Computed properties of YPbPO (P4/mmm)

YPbPO was built from YPbPS (P4/mmm; itself a randomly generated crystal) by replacing S by O.

Method
We optimised the atoms and lattice with plane-wave PBE in VASP, keeping the symmetry. For comparison we relaxed it with the machine-learned potential MACE-MPA-0.

Computing times, on virtual CPUs of a shared server
Method | k-points | One run
PBE (VASP) | 10×10×7 | 81 s on 1 CPU
r2SCAN (VASP) | 10×10×7 | 4.5 min on 1 CPU
MACE-MPA-0 | n/a | under 1 s on 1 CPU
One run is the wall time to compute the 4-atom cell from scratch, at fixed geometry with those k-points, plus any analysis of its bands, orbitals and charges, which differs between methods.

A machine-learned potential finds that this structure, once disturbed, distorts and gains at least 172 meV per atom. The density of states is a broadened average over interpolated bands, and can be 20% or more from the value at the Fermi level itself. The formation energy's elemental references include orthorhombic P. The Fermi velocity is from interpolated bands, which at times puts it 10 to 20% too low.

Properties
Property | Method and value
Formation energy (eV/atom) | PBE gives −1.178, MACE-MPA-0 gives −1.288
Volume per atom (Å³) | PBE gives 20.98, MACE-MPA-0 gives 20.42
Bulk modulus (GPa) | PBE gives 75, MACE-MPA-0 gives 96
Density of states at E_F (states/eV per atom) | PBE gives 0.20
Shear modulus (GPa) | PBE gives 41, MACE-MPA-0 gives 39
Debye temperature from elasticity (K) | PBE gives 296, MACE-MPA-0 gives 287
Highest phonon at Γ (cm⁻¹) | PBE gives 294, MACE-MPA-0 gives 272
Mean Fermi velocity (10⁵ m/s) | PBE gives 5.4

It has no band gap in PBE.

Stability
At 0 K, PBE finds it unstable, with imaginary vibration at the zone centre (down to 226i cm⁻¹).

Structure
The crystal is tetragonal (P4/mmm). Its primitive cell in POSCAR format:
YPbPO
1.0
-3.8921 0 0
0 -3.8921 0
0 0 5.5396
P O Y Pb
1 1 1 1
Direct
0.5 0.5 0
0 0 0.5
0 0 0
0.5 0.5 0.5